Relaxed point defects in RbAgCO3 (Ibca)

Each is one defect in a periodic cell, named by the atoms that it adds and removes. Nearby atoms may have rearranged, and its site needn't be the most stable one. Unless it was free, the lattice is the bulk crystal's, which may come from another functional.

Rb in place of one O atom (Ag16C16O47Rb17, charge +3), loosely relaxed in r2SCAN:
96
Lattice="-2.957 -3.021 10.5188 -11.8282 0 0 -5.9141 -12.0841 0" pbc="T T T"
Ag -16.274 -11.21 0.006
Ag -2.606 -3.248 0.044
Ag -1.351 -0.692 0.025
Ag -4.51 -5.331 0.061
Ag -10.414 -2.072 0.114
Ag -7.61 -0.825 0.103
Ag -7.143 -3.833 0.152
Ag -11.986 -4.387 1.026
O -11.042 -8.314 1.844
O -6.585 -6.738 1.838
O -9.851 -5.127 1.773
O -15.581 -11.416 1.94
O -9.636 -11.373 1.946
O -13.991 -9.771 1.901
O -8.049 -9.731 1.911
O -5.009 -8.387 1.884
O -12.63 -6.658 1.855
O -5.284 -2.319 1.901
O -3.804 -5.348 2.026
O -8.099 -3.691 1.992
O -6.85 -0.667 2.018
O -0.86 -0.659 2.044
O -2.186 -3.733 2.061
O -11.13 -2.322 2.064
C -14.776 -10.589 2.541
C -5.81 -7.557 2.486
C -11.804 -7.482 2.465
C -9.009 -4.478 2.515
C -8.844 -10.537 2.553
C -6.034 -1.512 2.588
C -2.989 -4.583 2.669
C -11.927 -1.482 2.688
Rb -8.814 -7.496 3.596
Rb -11.803 -10.573 3.686
Rb -5.895 -10.548 3.736
Rb -14.735 -7.607 3.653
O -11.796 -7.456 3.738
O -14.764 -10.571 3.816
O -8.854 -10.502 3.827
O -5.841 -7.548 3.764
O -9.03 -4.579 3.794
Rb -6.001 -4.533 3.784
Rb -8.93 -1.545 3.817
Rb -3.07 -1.46 3.773
O -2.94 -4.634 3.939
O -5.972 -1.527 3.864
O -11.933 -1.494 3.958
Rb -11.84 -4.48 4.108
Rb -11.531 -7.678 6.414
Rb -14.7 -10.979 6.54
O -11.749 -10.642 6.539
Rb -6.057 -7.627 6.52
Rb -8.699 -10.639 6.643
O -17.559 -10.524 6.582
O -14.742 -13.848 6.68
Rb -11.785 -13.69 6.698
O -8.827 -13.571 6.652
O -14.525 -7.982 6.723
O -8.809 -7.596 6.684
O -5.863 -4.667 6.716
Rb -8.861 -4.643 6.701
Rb -14.699 -4.318 6.672
Rb -17.686 -13.632 6.817
O -11.854 -4.833 6.763
C -15.015 -7.426 7.632
C -11.709 -10.657 7.812
C -8.846 -13.554 7.931
C -17.511 -10.494 7.854
C -14.701 -13.799 7.956
C -8.808 -7.63 7.966
C -11.885 -4.754 8.034
C -5.748 -4.655 7.982
O -10.846 -9.888 8.421
O -16.669 -9.653 8.417
O -9.662 -12.746 8.533
O -12.576 -11.385 8.46
O -18.268 -11.291 8.535
O -15.488 -6.841 8.517
O -19.871 -14.36 8.567
O -15.444 -12.93 8.571
O -7.982 -8.43 8.563
O -9.638 -6.855 8.608
O -11.115 -3.903 8.625
O -4.949 -3.814 8.553
O -7.982 -2.53 8.581
O -12.721 -5.533 8.683
O -6.431 -5.545 8.682
Rb -12.731 -8.261 9.58
Ag -9.996 -10.037 10.345
Ag -7.989 -4.986 10.288
Ag -13.27 -11.44 10.425
Ag -16.209 -9.836 10.414
Ag -13.209 -14.33 10.51
Ag -16.197 -12.97 10.502
Ag -10.342 -12.903 10.482
Ag -7.168 -11.268 10.484

Rb in place of one O atom (Ag16C16O47Rb17, charge +2, atomic moments summing to 0.8 μB), loosely relaxed in r2SCAN:
96
Lattice="-2.957 -3.021 10.5188 -11.8282 0 0 -5.9141 -12.0841 0" pbc="T T T"
Ag -6.998 -10.03 0.073
Ag -4.801 -5.033 0.104
Ag -13.595 -3.655 0.062
Ag -9.29 -8.615 0.339
Ag -14.368 -6.528 0.397
O -9.644 -5.293 1.736
O -11.072 -8.363 1.776
O -12.604 -6.688 1.802
O -15.657 -11.402 1.923
O -9.646 -11.382 1.931
O -14.059 -9.776 1.856
O -5.115 -8.376 1.936
O -6.689 -6.724 1.937
O -8.034 -3.689 1.868
O -5.081 -2.323 1.943
O -11.002 -2.243 1.855
O -6.692 -0.705 1.898
O -0.828 -0.668 1.934
O -8.025 -9.771 1.963
O -3.825 -5.345 2.021
O -2.245 -3.699 2.074
C -11.836 -7.54 2.427
C -8.862 -4.523 2.435
C -14.841 -10.577 2.508
C -11.816 -1.468 2.519
C -5.896 -1.506 2.547
C -8.845 -10.599 2.579
C -5.899 -7.545 2.566
C -3.026 -4.536 2.68
Rb -11.825 -10.536 3.692
Rb -14.75 -7.593 3.736
O -11.844 -7.557 3.716
Rb -8.9 -7.518 3.741
O -8.892 -4.569 3.711
Rb -11.803 -4.548 3.694
Rb -8.842 -1.551 3.714
O -14.815 -10.555 3.786
O -8.845 -10.605 3.849
Rb -5.921 -10.569 3.827
O -5.888 -7.541 3.843
Rb -5.983 -4.508 3.816
O -11.789 -1.505 3.791
O -5.913 -1.488 3.824
Rb -2.959 -1.5 3.803
O -3.015 -4.595 3.949
Rb -14.748 -10.763 6.463
Rb -17.67 -13.578 6.631
O -14.706 -13.628 6.611
O -8.786 -13.596 6.615
Rb -11.725 -7.515 6.555
O -8.828 -7.52 6.604
O -5.85 -4.567 6.648
O -11.764 -4.51 6.573
Rb -8.798 -4.53 6.608
Rb -11.736 -13.569 6.731
Rb -8.853 -10.553 6.679
O -17.643 -10.55 6.706
O -11.86 -10.518 6.661
Rb -14.737 -4.473 6.736
Rb -5.912 -7.581 6.762
O -14.229 -8.138 7.718
C -11.747 -4.494 7.848
C -14.731 -13.657 7.888
C -8.734 -13.601 7.889
C -11.733 -10.535 7.936
C -8.903 -7.498 7.881
C -5.871 -4.537 7.923
C -17.798 -10.553 7.979
O -9.739 -6.673 8.444
O -13.931 -14.461 8.516
O -19.733 -14.422 8.474
O -15.553 -12.861 8.518
O -6.796 -11.417 8.498
O -10.936 -9.664 8.493
O -12.59 -5.261 8.486
O -10.906 -3.721 8.464
O -5.079 -3.709 8.539
O -9.509 -12.804 8.556
O -12.399 -11.398 8.64
O -8.141 -8.294 8.565
O -6.673 -5.347 8.554
O -17.138 -9.71 8.71
C -14.631 -7.452 8.671
O -15.63 -6.662 8.664
Rb -14.725 -10.46 9.696
Ag -19.145 -14.265 10.45
Ag -16.398 -13.127 10.423
Ag -7.57 -11.344 10.43
Ag -10.183 -9.774 10.437
Ag -10.413 -6.793 10.405
Ag -13.217 -4.994 10.449
Ag -10.25 -3.887 10.433
Ag -13.292 -14.345 10.487
Ag -13.54 -7.707 10.466
Ag -7.384 -5.188 10.499
Ag -4.456 -3.8 10.505

Ag in place of one O atom (Ag17C16O47Rb16, charge +1), relaxed in r2SCAN:
96
Lattice="-2.957 -3.021 10.5188 -11.8282 0 0 -5.9141 -12.0841 0" pbc="T T T"
Ag -13.355 -6.874 0.017
Ag -4.458 -5.25 0.028
Ag -10.236 -2.077 0.012
Ag -10.253 -8.324 0.075
Ag -7.328 -3.844 0.053
Ag -11.171 -4.648 0.697
O -15.557 -11.384 1.896
O -9.66 -11.386 1.936
O -13.958 -9.748 1.903
O -8.075 -9.74 1.922
O -5.062 -8.374 1.943
O -10.984 -2.352 1.949
O -0.763 -0.728 1.944
O -10.989 -8.364 2.008
O -12.552 -6.693 1.958
O -6.655 -6.74 1.95
O -9.53 -5.384 1.957
O -3.707 -5.366 1.973
O -7.982 -3.715 2.015
O -2.118 -3.729 1.96
O -5.078 -2.329 1.962
O -6.675 -0.696 1.955
C -14.76 -10.567 2.515
C -8.862 -10.566 2.552
C -5.861 -7.56 2.568
C -11.781 -7.526 2.604
C -8.785 -4.555 2.614
C -2.903 -4.554 2.592
C -11.799 -1.537 2.572
C -5.879 -1.512 2.581
Rb -5.906 -10.584 3.727
O -14.765 -10.568 3.793
Rb -11.809 -10.576 3.753
O -8.847 -10.568 3.829
Rb -14.748 -7.567 3.777
O -5.86 -7.57 3.848
Rb -8.815 -7.548 3.796
Rb -5.853 -4.539 3.8
O -11.795 -1.541 3.847
Rb -8.827 -1.531 3.755
Rb -2.934 -1.509 3.769
O -11.812 -7.515 3.881
O -2.875 -4.564 3.869
Rb -11.771 -4.524 3.911
O -8.807 -4.538 3.896
O -5.88 -1.506 3.859
Rb -14.9 -10.766 6.49
O -14.777 -13.653 6.623
O -8.892 -13.603 6.622
O -17.756 -10.602 6.62
O -11.829 -10.606 6.624
Rb -17.749 -13.615 6.713
Rb -11.828 -13.633 6.698
Rb -8.864 -10.592 6.681
O -8.875 -7.58 6.679
Rb -5.964 -7.601 6.669
Rb -11.76 -7.502 6.713
Rb -8.821 -4.563 6.736
O -5.88 -4.576 6.655
Rb -14.749 -4.528 6.727
O -11.779 -4.533 6.662
O -14.676 -7.658 6.766
C -14.769 -13.625 7.903
C -8.895 -13.593 7.9
C -17.761 -10.606 7.902
C -11.833 -10.546 7.892
C -5.877 -4.567 7.931
C -11.779 -4.515 7.941
C -14.884 -7.593 8.007
C -8.864 -7.582 7.959
O -19.915 -14.396 8.527
O -13.957 -14.418 8.536
O -15.564 -12.796 8.509
O -9.708 -12.784 8.515
O -18.567 -11.416 8.519
O -12.769 -11.232 8.535
O -16.956 -9.799 8.527
O -10.99 -9.792 8.518
O -15.726 -6.742 8.48
O -5.086 -3.738 8.546
O -8.061 -8.4 8.572
O -9.656 -6.766 8.589
O -6.666 -5.389 8.563
O -12.59 -5.315 8.566
O -10.975 -3.699 8.552
Ag -13.907 -9.137 9.053
Ag -4.779 -6.771 10.401
Ag -13.3 -14.308 10.5
Ag -19.216 -14.24 10.473
Ag -16.241 -12.909 10.469
Ag -10.344 -12.902 10.488
Ag -7.385 -11.27 10.489
Ag -10.311 -9.886 10.507
Ag -7.406 -5.23 10.505
Ag -10.294 -3.842 10.511
Ag -4.398 -3.829 10.502

Ag in place of one O atom (Ag17C16O47Rb16, charge -1), loosely relaxed in r2SCAN:
96
Lattice="-2.957 -3.021 10.5188 -11.8282 0 0 -5.9141 -12.0841 0" pbc="T T T"
Ag -10.331 -2.535 0.011
Ag -7.442 -0.888 0.025
Ag -7.477 -3.938 0.192
Ag -9.762 -5.475 0.916
O -13.872 -3.724 1.827
O -9.655 -11.426 1.893
O -15.598 -11.34 1.919
O -8.045 -9.815 1.902
O -13.991 -9.724 1.917
O -11.104 -8.435 1.946
O -5.119 -8.409 1.906
O -6.691 -6.758 1.884
O -3.654 -5.337 1.878
O -5.054 -2.339 1.944
O -6.654 -0.71 1.933
O -0.706 -0.744 1.915
O -12.653 -6.767 1.991
O -10.93 -2.368 2.022
O -7.872 -3.582 2.275
C -8.846 -10.63 2.519
C -14.814 -10.51 2.537
C -5.924 -7.584 2.515
C -2.834 -4.521 2.472
C -11.854 -7.601 2.592
C -11.749 -1.54 2.583
C -5.842 -1.51 2.563
O -9.284 -5.214 2.991
C -8.495 -4.226 3.229
Rb -11.828 -10.582 3.71
Rb -5.915 -10.592 3.741
Rb -14.8 -7.527 3.678
Rb -2.889 -1.531 3.72
O -8.836 -10.651 3.801
O -14.838 -10.473 3.818
Rb -8.866 -7.753 3.817
O -5.935 -7.595 3.799
Rb -5.64 -4.579 3.815
Rb -11.797 -4.518 3.822
O -2.814 -4.506 3.755
O -5.801 -1.461 3.836
Rb -8.818 -1.259 3.812
O -11.819 -7.581 3.879
O -11.79 -1.491 3.866
O -8.292 -3.864 4.431
O -11.902 -10.642 6.484
O -14.943 -7.503 6.453
Rb -11.88 -13.695 6.634
O -8.865 -13.65 6.574
O -14.809 -13.515 6.63
O -17.784 -10.616 6.599
Rb -8.902 -10.648 6.64
Rb -6.123 -7.601 6.615
O -5.902 -4.583 6.634
Rb -14.782 -4.515 6.632
Rb -17.738 -13.633 6.708
Rb -14.846 -10.552 6.671
Rb -11.898 -7.588 6.711
O -9.035 -7.586 6.706
O -11.851 -4.535 6.662
Rb -8.918 -4.564 6.961
C -15.037 -7.493 7.722
C -11.825 -10.702 7.769
C -8.885 -13.651 7.856
C -14.811 -13.526 7.905
C -17.81 -10.613 7.883
C -11.9 -4.567 7.943
C -5.888 -4.571 7.908
C -8.991 -7.623 7.989
O -15.895 -6.638 8.235
O -12.593 -11.522 8.411
O -10.969 -9.928 8.363
O -19.918 -14.46 8.489
O -14.023 -14.349 8.529
O -9.7 -12.845 8.462
O -15.622 -12.723 8.529
O -18.608 -11.449 8.481
O -17.055 -9.78 8.524
O -8.145 -8.441 8.546
O -12.705 -5.401 8.513
O -6.7 -5.364 8.546
O -5.086 -3.75 8.521
O -11.137 -3.747 8.609
O -9.769 -6.846 8.673
Ag -13.958 -8.432 9.244
Ag -16.326 -6.832 10.299
Ag -10.37 -12.939 10.434
Ag -7.453 -11.309 10.447
Ag -13.35 -10.997 10.413
Ag -10.45 -9.948 10.427
Ag -19.239 -14.331 10.464
Ag -13.319 -14.214 10.474
Ag -16.269 -12.874 10.49
Ag -16.214 -9.873 10.478
Ag -7.368 -8.272 10.464
Ag -7.344 -5.222 10.508
Ag -4.338 -3.888 10.466

Ag in place of one O atom (Ag17C16O47Rb16, charge -3), loosely relaxed in r2SCAN:
96
Lattice="-2.957 -3.021 10.5188 -11.8282 0 0 -5.9141 -12.0841 0" pbc="T T T"
Ag -13.017 -9.727 0.01
Ag -12.862 -6.892 0.036
Ag -10.52 -3.18 0.054
Ag -9.981 -5.796 1.037
O -9.707 -11.417 1.876
O -15.656 -11.32 1.882
O -8.073 -9.833 1.902
O -14.048 -9.707 1.891
O -5.141 -8.421 1.898
O -6.751 -6.813 1.868
O -3.613 -5.381 1.896
O -13.887 -3.717 1.851
O -5.076 -2.358 1.87
O -6.679 -0.734 1.886
O -0.9 -0.629 1.931
O -11.042 -2.148 1.973
O -12.579 -6.609 2.279
O -7.943 -3.721 2.279
O -11.099 -8.329 2.404
C -8.882 -10.643 2.51
C -14.856 -10.503 2.503
C -5.955 -7.602 2.5
C -2.833 -4.532 2.495
C -5.871 -1.547 2.497
C -11.869 -1.388 2.569
C -11.835 -7.442 2.962
O -9.362 -5.313 3.067
C -8.553 -4.312 3.248
Rb -11.894 -10.605 3.664
Rb -14.793 -7.547 3.703
Rb -5.716 -4.596 3.74
Rb -2.96 -1.536 3.701
Rb -8.864 -1.343 3.698
O -8.867 -10.684 3.794
O -14.875 -10.502 3.791
Rb -5.939 -10.54 3.758
O -5.938 -7.589 3.789
O -2.852 -4.487 3.777
O -5.842 -1.527 3.773
Rb -11.785 -4.348 3.866
O -11.888 -1.327 3.859
Rb -8.854 -7.771 3.952
O -11.87 -7.34 4.253
O -8.353 -3.919 4.454
O -11.838 -10.481 6.368
Rb -11.845 -13.784 6.522
O -14.747 -13.569 6.515
O -8.866 -13.626 6.52
O -14.87 -7.547 6.481
O -17.747 -10.554 6.641
Rb -8.876 -10.6 6.627
Rb -6.039 -7.62 6.617
Rb -14.717 -4.551 6.647
O -5.819 -4.64 6.577
Rb -17.725 -13.532 6.665
Rb -14.816 -10.611 6.683
O -11.843 -4.388 6.665
O -8.962 -7.544 6.774
Rb -11.81 -7.421 6.933
Rb -8.904 -4.592 6.948
C -11.754 -10.706 7.639
C -14.768 -13.583 7.795
C -8.887 -13.624 7.806
C -14.952 -7.554 7.753
C -17.839 -10.557 7.934
C -5.826 -4.612 7.853
C -11.882 -4.336 7.956
C -8.84 -7.6 8.057
O -12.41 -11.662 8.175
O -10.968 -9.915 8.326
O -15.832 -6.718 8.267
O -19.904 -14.413 8.437
O -13.947 -14.379 8.424
O -15.603 -12.821 8.414
O -9.719 -12.84 8.41
O -6.821 -11.445 8.461
O -8.028 -8.506 8.532
O -6.636 -5.403 8.489
O -5.037 -3.781 8.467
O -11.009 -3.534 8.53
O -17.177 -9.724 8.641
O -12.72 -5.017 8.622
O -9.468 -6.779 8.823
Ag -13.833 -8.557 9.231
Ag -13.434 -11.204 10.288
Ag -16.291 -6.894 10.332
Ag -19.259 -14.303 10.418
Ag -13.325 -14.166 10.417
Ag -10.477 -12.942 10.378
Ag -7.509 -11.338 10.422
Ag -10.605 -10.049 10.432
Ag -7.196 -8.364 10.432
Ag -7.34 -5.255 10.439
Ag -10.992 -7.209 10.472
Ag -4.428 -3.86 10.462
Ag -10.334 -3.775 10.462

Ag in place of one O atom (Ag17C16O47Rb16, charge -2, atomic moments summing to 0.7 μB), relaxed in r2SCAN:
96
Lattice="-2.957 -3.021 10.5188 -11.8282 0 0 -5.9141 -12.0841 0" pbc="T T T"
Ag -7.707 -4.01 0.108
Ag -9.805 -5.631 0.994
O -13.877 -3.729 1.833
O -9.698 -11.425 1.892
O -15.618 -11.311 1.899
O -8.075 -9.827 1.898
O -13.984 -9.723 1.924
O -5.105 -8.406 1.9
O -6.697 -6.779 1.874
O -3.637 -5.361 1.873
O -5.073 -2.353 1.915
O -6.683 -0.737 1.905
O -0.832 -0.664 1.932
O -11.009 -2.229 1.982
O -11.089 -8.454 2.106
O -12.611 -6.761 2.12
O -7.867 -3.64 2.325
C -8.873 -10.642 2.516
C -14.823 -10.503 2.529
C -5.915 -7.586 2.507
C -2.831 -4.537 2.473
C -5.87 -1.533 2.534
C -11.825 -1.448 2.573
C -11.831 -7.602 2.735
O -9.279 -5.265 3.052
C -8.497 -4.258 3.275
Rb -11.859 -10.623 3.73
Rb -5.932 -10.567 3.737
Rb -14.793 -7.531 3.704
Rb -2.927 -1.544 3.708
O -8.851 -10.678 3.797
O -14.854 -10.482 3.813
O -5.921 -7.588 3.793
Rb -5.663 -4.593 3.792
O -2.824 -4.519 3.757
Rb -11.788 -4.439 3.807
O -5.83 -1.489 3.808
Rb -8.868 -1.295 3.758
Rb -8.848 -7.782 3.867
O -11.851 -1.394 3.863
O -11.807 -7.575 4.026
O -8.325 -3.876 4.482
O -8.878 -13.623 6.546
O -11.906 -10.637 6.488
O -14.881 -7.513 6.469
Rb -11.881 -13.731 6.593
O -14.792 -13.507 6.602
O -17.785 -10.574 6.598
Rb -8.906 -10.624 6.628
Rb -6.062 -7.589 6.611
O -5.869 -4.603 6.617
Rb -14.763 -4.506 6.613
O -11.822 -4.409 6.611
Rb -17.734 -13.569 6.679
Rb -14.845 -10.552 6.687
O -8.98 -7.592 6.692
Rb -11.854 -7.493 6.809
Rb -8.909 -4.563 6.979
C -14.97 -7.501 7.741
C -8.89 -13.619 7.83
C -11.807 -10.736 7.771
C -14.802 -13.527 7.877
C -17.836 -10.57 7.887
C -5.862 -4.582 7.892
C -11.908 -4.429 7.9
C -8.907 -7.616 7.977
O -15.839 -6.652 8.248
O -9.713 -12.823 8.438
O -12.499 -11.616 8.406
O -10.988 -9.917 8.371
O -19.911 -14.414 8.461
O -14.006 -14.345 8.501
O -15.619 -12.736 8.504
O -6.803 -11.432 8.46
O -8.085 -8.475 8.515
O -6.665 -5.379 8.532
O -12.758 -5.183 8.476
O -5.074 -3.748 8.503
O -17.124 -9.733 8.555
O -11.095 -3.638 8.563
O -9.615 -6.804 8.682
Ag -13.901 -8.513 9.249
Ag -16.27 -6.843 10.316
Ag -19.235 -14.304 10.435
Ag -10.416 -12.934 10.409
Ag -7.462 -11.302 10.428
Ag -13.456 -11.07 10.415
Ag -10.462 -9.965 10.427
Ag -7.297 -8.304 10.434
Ag -13.34 -14.204 10.462
Ag -16.213 -12.852 10.495
Ag -16.052 -9.888 10.488
Ag -13.295 -6.064 10.512
Ag -7.344 -5.242 10.485
Ag -10.427 -3.912 10.506
Ag -4.4 -3.858 10.474

Ag in place of one O atom (Ag17C16O47Rb16, charge -4, atomic moments summing to 0.7 μB), relaxed in r2SCAN:
96
Lattice="-2.957 -3.021 10.5188 -11.8282 0 0 -5.9141 -12.0841 0" pbc="T T T"
Ag -12.702 -9.66 0.054
Ag -12.693 -6.925 0.109
Ag -10.561 -3.384 0.17
Ag -10.033 -6.062 1.054
O -14.222 -9.69 1.721
O -9.611 -11.516 1.931
O -15.752 -11.356 1.878
O -6.623 -6.71 1.904
O -3.63 -5.369 1.949
O -2.093 -3.695 1.898
O -5.063 -2.342 1.881
O -6.615 -0.673 1.889
O -0.88 -0.667 1.933
O -7.997 -9.917 2.026
O -5.148 -8.431 1.955
O -11.021 -2.187 1.985
O -8.058 -3.737 2.211
C -14.926 -10.5 2.419
O -12.64 -6.407 2.362
O -11.003 -7.953 2.528
C -5.914 -7.557 2.548
C -2.857 -4.515 2.547
C -5.837 -1.508 2.505
C -8.832 -10.715 2.594
C -11.842 -1.408 2.571
O -9.458 -5.327 3.046
C -11.872 -7.187 3.075
C -8.643 -4.331 3.196
Rb -11.873 -10.434 3.442
Rb -8.82 -1.319 3.642
O -14.844 -10.497 3.708
Rb -14.81 -7.559 3.687
Rb -5.758 -4.558 3.718
Rb -2.945 -1.547 3.719
Rb -5.922 -10.544 3.807
O -5.919 -7.57 3.845
O -2.886 -4.463 3.83
O -5.831 -1.501 3.78
O -8.899 -10.726 3.885
O -11.839 -1.321 3.862
Rb -8.778 -7.776 4.017
Rb -11.814 -4.247 3.981
O -12.021 -7.164 4.355
O -8.412 -3.933 4.397
O -11.764 -10.235 6.119
O -14.742 -13.632 6.41
Rb -11.829 -13.762 6.535
O -8.842 -13.713 6.485
O -14.908 -7.586 6.466
Rb -14.887 -10.619 6.563
O -5.827 -4.659 6.57
Rb -17.744 -13.544 6.688
O -17.76 -10.572 6.683
Rb -8.866 -10.627 6.666
Rb -6.035 -7.644 6.671
Rb -14.705 -4.614 6.701
O -8.947 -7.514 6.824
O -11.899 -4.431 6.786
Rb -8.922 -4.615 6.932
Rb -11.796 -7.342 6.974
C -11.783 -10.51 7.381
C -14.77 -13.63 7.698
C -14.939 -7.6 7.741
C -8.893 -13.674 7.772
O -12.553 -11.441 7.814
C -5.837 -4.629 7.847
C -17.858 -10.574 7.982
C -8.849 -7.597 8.108
C -11.847 -4.344 8.077
O -11.009 -9.822 8.17
O -13.954 -14.436 8.331
O -15.596 -12.863 8.307
O -9.71 -12.866 8.347
O -15.797 -6.77 8.298
O -19.932 -14.471 8.43
O -6.842 -11.466 8.498
O -6.653 -5.415 8.483
O -5.041 -3.808 8.461
O -8.039 -8.503 8.577
O -10.966 -3.49 8.55
O -17.207 -9.741 8.691
O -12.599 -5.038 8.831
O -9.504 -6.8 8.879
Ag -13.748 -8.641 9.152
Ag -13.234 -11.398 10.095
Ag -10.637 -12.963 10.347
Ag -19.386 -14.339 10.431
Ag -13.25 -14.187 10.391
Ag -10.671 -10.21 10.413
Ag -16.288 -6.986 10.378
Ag -7.329 -5.246 10.443
Ag -10.179 -3.62 10.441
Ag -7.57 -11.368 10.456
Ag -7.204 -8.394 10.48
Ag -11.029 -7.455 10.467
Ag -4.454 -3.863 10.472

C in place of one O atom (Ag16C17O47Rb16, charge +2), loosely relaxed in r2SCAN:
96
Lattice="-2.957 -3.021 10.5188 -11.8282 0 0 -5.9141 -12.0841 0" pbc="T T T"
Ag -4.491 -5.21 0.014
Ag -4.41 -2.164 -0.001
Ag -7.349 -3.847 0.062
Ag -10.398 -5.164 0.316
O -12.685 -6.827 1.808
O -15.51 -11.386 1.882
O -9.645 -11.371 1.923
O -13.928 -9.731 1.909
O -8.049 -9.739 1.921
O -5.046 -8.351 1.914
O -10.969 -8.328 1.897
O -6.646 -6.722 1.918
O -3.688 -5.358 1.93
O -10.961 -2.36 1.945
O -6.642 -0.694 1.928
O -0.737 -0.729 1.924
O -13.882 -3.764 1.95
O -7.921 -3.682 2.045
O -5.027 -2.311 1.959
O -9.376 -5.429 2.083
C -14.734 -10.56 2.512
C -8.842 -10.559 2.547
C -11.838 -7.566 2.477
C -5.853 -7.538 2.537
C -2.868 -4.584 2.564
C -11.771 -1.541 2.556
C -5.846 -1.498 2.568
C -8.664 -4.531 2.695
Rb -5.882 -10.591 3.692
O -11.879 -7.518 3.749
O -14.748 -10.554 3.789
Rb -11.783 -10.584 3.759
O -8.832 -10.568 3.824
Rb -14.774 -7.591 3.765
Rb -8.815 -7.586 3.8
O -5.852 -7.549 3.817
O -2.826 -4.609 3.838
Rb -11.7 -4.539 3.803
Rb -5.781 -4.507 3.834
O -11.776 -1.537 3.831
Rb -8.805 -1.5 3.774
O -5.853 -1.488 3.843
Rb -2.9 -1.494 3.787
O -8.69 -4.484 3.966
O -14.808 -13.648 6.646
O -8.899 -13.591 6.634
Rb -14.808 -10.744 6.556
O -17.802 -10.599 6.568
O -11.866 -10.509 6.617
Rb -6.08 -7.567 6.59
Rb -17.772 -13.651 6.676
Rb -11.842 -13.586 6.701
Rb -8.921 -10.58 6.692
O -8.944 -7.568 6.678
Rb -11.839 -7.531 6.705
O -11.85 -4.562 6.658
Rb -14.783 -4.461 6.699
O -5.911 -4.542 6.663
Rb -8.882 -4.542 6.759
O -14.624 -8.033 7.362
C -17.753 -10.607 7.836
C -14.817 -13.609 7.921
C -8.893 -13.582 7.912
C -11.879 -10.519 7.894
C -11.859 -4.562 7.935
C -5.92 -4.511 7.938
C -8.927 -7.571 7.957
O -16.879 -9.794 8.386
C -15.17 -7.632 8.4
O -15.942 -6.581 8.44
O -19.932 -14.41 8.533
O -15.635 -12.78 8.508
O -9.675 -12.749 8.533
O -18.523 -11.384 8.514
O -12.701 -11.336 8.492
O -11.098 -9.713 8.547
O -12.677 -5.378 8.541
O -14.016 -14.392 8.575
O -8.094 -8.364 8.567
O -9.737 -6.776 8.59
O -6.729 -5.321 8.566
O -11.07 -3.753 8.572
O -5.129 -3.685 8.555
C -15.038 -8.175 9.754
Ag -16.165 -9.912 10.29
Ag -16.542 -6.68 10.436
Ag -19.21 -14.274 10.47
Ag -13.316 -14.237 10.51
Ag -16.266 -12.872 10.47
Ag -10.343 -12.872 10.486
Ag -13.262 -11.239 10.466
Ag -7.344 -11.238 10.477
Ag -10.355 -9.875 10.495
Ag -13.253 -5.254 10.517
Ag -10.335 -3.878 10.514
Ag -4.405 -3.773 10.498

C in place of one O atom (Ag16C17O47Rb16, charge -2), loosely relaxed in r2SCAN:
96
Lattice="-2.957 -3.021 10.5188 -11.8282 0 0 -5.9141 -12.0841 0" pbc="T T T"
Ag -16.301 -11.288 0.017
Ag -10.323 -11.266 0.017
Ag -13.281 -9.871 0.043
Ag -7.434 -9.903 0.02
Ag -10.32 -8.222 0.042
Ag -7.446 -6.867 0.018
Ag -4.381 -5.264 0.005
Ag -7.397 -3.823 0.01
Ag -13.324 -3.882 0.068
O -10.949 -2.127 1.949
O -6.717 -0.72 1.933
O -15.615 -11.387 1.983
O -9.691 -11.384 2.001
O -13.988 -9.789 2.004
O -8.074 -9.775 2.002
O -5.088 -8.391 1.991
O -12.707 -6.987 1.967
O -6.699 -6.777 1.986
O -9.384 -5.478 1.957
O -3.803 -5.392 2.019
O -7.949 -3.721 2.027
O -2.408 -3.598 1.981
O -5.097 -2.323 1.95
O -0.85 -0.649 2.004
O -10.98 -8.464 2.051
C -14.805 -10.591 2.612
C -8.886 -10.577 2.62
C -11.849 -7.671 2.629
C -5.897 -7.584 2.608
C -8.727 -4.584 2.612
C -3.043 -4.523 2.618
C -5.913 -1.525 2.561
C -11.809 -1.433 2.595
Rb -11.796 -4.551 3.548
Rb -11.864 -10.605 3.822
Rb -5.924 -10.582 3.818
Rb -8.875 -7.573 3.822
Rb -5.869 -4.567 3.838
Rb -8.872 -1.538 3.773
O -5.927 -1.523 3.846
Rb -2.959 -1.493 3.804
O -14.811 -10.605 3.896
O -8.889 -10.575 3.901
O -11.823 -7.607 3.921
O -5.904 -7.589 3.891
O -2.94 -4.579 3.898
O -8.827 -4.54 3.894
O -11.836 -1.478 3.886
Rb -14.768 -7.57 3.955
O -11.67 -4.408 6.544
O -11.862 -10.603 6.637
O -5.902 -4.459 6.619
O -14.78 -13.653 6.67
Rb -17.732 -13.584 6.709
Rb -11.831 -13.598 6.712
O -8.871 -13.459 6.661
O -17.845 -10.683 6.658
Rb -8.944 -10.534 6.714
Rb -6.014 -7.71 6.735
O -8.885 -7.552 6.672
Rb -8.786 -4.555 6.696
Rb -14.607 -4.248 6.651
Rb -14.896 -10.734 6.792
Rb -11.795 -7.471 6.804
O -14.381 -8.164 6.986
O -15.685 -6.445 7.493
C -11.67 -4.424 7.839
C -8.89 -13.501 7.943
C -11.845 -10.616 7.918
C -14.928 -7.405 7.879
C -5.869 -4.502 7.896
C -14.768 -13.65 7.952
C -17.915 -10.669 7.952
C -8.881 -7.546 7.956
O -10.826 -3.616 8.445
O -12.605 -11.456 8.548
O -6.933 -11.509 8.505
O -11.053 -9.788 8.536
O -6.653 -5.34 8.514
O -12.452 -5.189 8.485
O -5.092 -3.676 8.528
O -13.929 -14.429 8.563
O -19.907 -14.308 8.552
O -15.579 -12.855 8.582
O -9.74 -12.746 8.567
O -17.212 -9.87 8.645
O -8.128 -8.396 8.58
O -9.634 -6.689 8.573
C -14.742 -7.6 9.308
Ag -13.882 -5.62 10.246
Ag -15.54 -9.518 10.263
Ag -10.241 -3.808 10.435
Ag -7.505 -11.328 10.497
Ag -13.122 -8.263 10.474
Ag -7.29 -5.249 10.508
Ag -4.414 -3.907 10.509
